Relaxed crystal structures

TbMnO3 (Pnma), relaxed in r2SCAN:
{"group": "Pnma", "cell": {"a": 5.828, "b": 7.391, "c": 5.276}, "sites": [["Mn", "4a", 0, 0, 0], ["Tb", "4c", 0.0832, 0.25, 0.4817], ["O", "4c", 0.4648, 0.25, 0.6101], ["O", "8d", 0.1753, 0.5527, 0.7032]]}

CrThTe3 (Pnma), relaxed in r2SCAN:
{"group": "Pnma", "cell": {"a": 8.328, "b": 10.059, "c": 7.046}, "sites": [["Cr", "4a", 0, 0, 0], ["Th", "4c", 0.128, 0.25, 0.443], ["Te", "4c", 0.4599, 0.25, 0.6496], ["Te", "8d", 0.1667, 0.5579, 0.666]]}

KCrI3 (Pnma), relaxed in r2SCAN:
{"group": "Pnma", "cell": {"a": 8.497, "b": 10.922, "c": 7.827}, "sites": [["Cr", "4a", 0, 0, 0], ["K", "4c", 0.0915, 0.25, 0.4693], ["I", "4c", 0.494, 0.25, 0.5944], ["I", "8d", 0.182, 0.5428, 0.7113]]}

KCrBr3 (Pnma), relaxed in r2SCAN:
{"group": "Pnma", "cell": {"a": 7.753, "b": 10.148, "c": 7.319}, "sites": [["Cr", "4a", 0, 0, 0], ["K", "4c", 0.074, 0.25, 0.4782], ["Br", "4c", 0.4955, 0.25, 0.5811], ["Br", "8d", 0.1903, 0.5379, 0.7199]]}

KCrBr3 (Pnma), relaxed in HSE06:
{"group": "Pnma", "cell": {"a": 8.117, "b": 10.024, "c": 7.446}, "sites": [["Cr", "4a", 0, 0, 0], ["K", "4c", 0.0849, 0.25, 0.4766], ["Br", "4c", 0.4908, 0.25, 0.591], ["Br", "8d", 0.1753, 0.542, 0.7249]]}

KCrCl3 (Pnma), relaxed in r2SCAN:
{"group": "Pnma", "cell": {"a": 7.206, "b": 9.632, "c": 6.992}, "sites": [["Cr", "4a", 0, 0, 0], ["K", "4c", 0.0515, 0.25, 0.4875], ["Cl", "4c", 0.4974, 0.25, 0.5662], ["Cl", "8d", 0.2015, 0.5321, 0.7303]]}

RbCrI3 (Pnma), relaxed in r2SCAN:
{"group": "Pnma", "cell": {"a": 8.048, "b": 11.514, "c": 7.98}, "sites": [["Cr", "4a", 0, 0, 0], ["Rb", "4c", 0.0423, 0.25, 0.4872], ["I", "4c", 0.5033, 0.25, 0.545], ["I", "8d", 0.2123, 0.5223, 0.713]]}

KCrBr3 (P21/c), relaxed in r2SCAN:
{"group": "P2_1/c", "cell": {"a": 4.243, "b": 14.813, "c": 9.332, "beta": 95.27}, "sites": [["Cr", "4e", 0.237, 0.0502, 0.1611], ["K", "4e", 0.7725, 0.1716, 0.5582], ["Br", "4e", 0.2676, 0.205, 0.2719], ["Br", "4e", 0.7024, 0.9921, 0.3277], ["Br", "4e", 0.7988, 0.1019, 0.9695]]}

KCrBr3 (C2/c), relaxed in r2SCAN:
{"group": "C2/c", "cell": {"a": 7.324, "b": 12.566, "c": 6.693, "beta": 82.64}, "sites": [["Cr", "4a", 0, 0, 0], ["K", "4e", 0, 0.6717, 0.25], ["Br", "4e", 0, 0.1565, 0.25], ["Br", "8f", 0.2547, 0.9135, 0.1664]]}
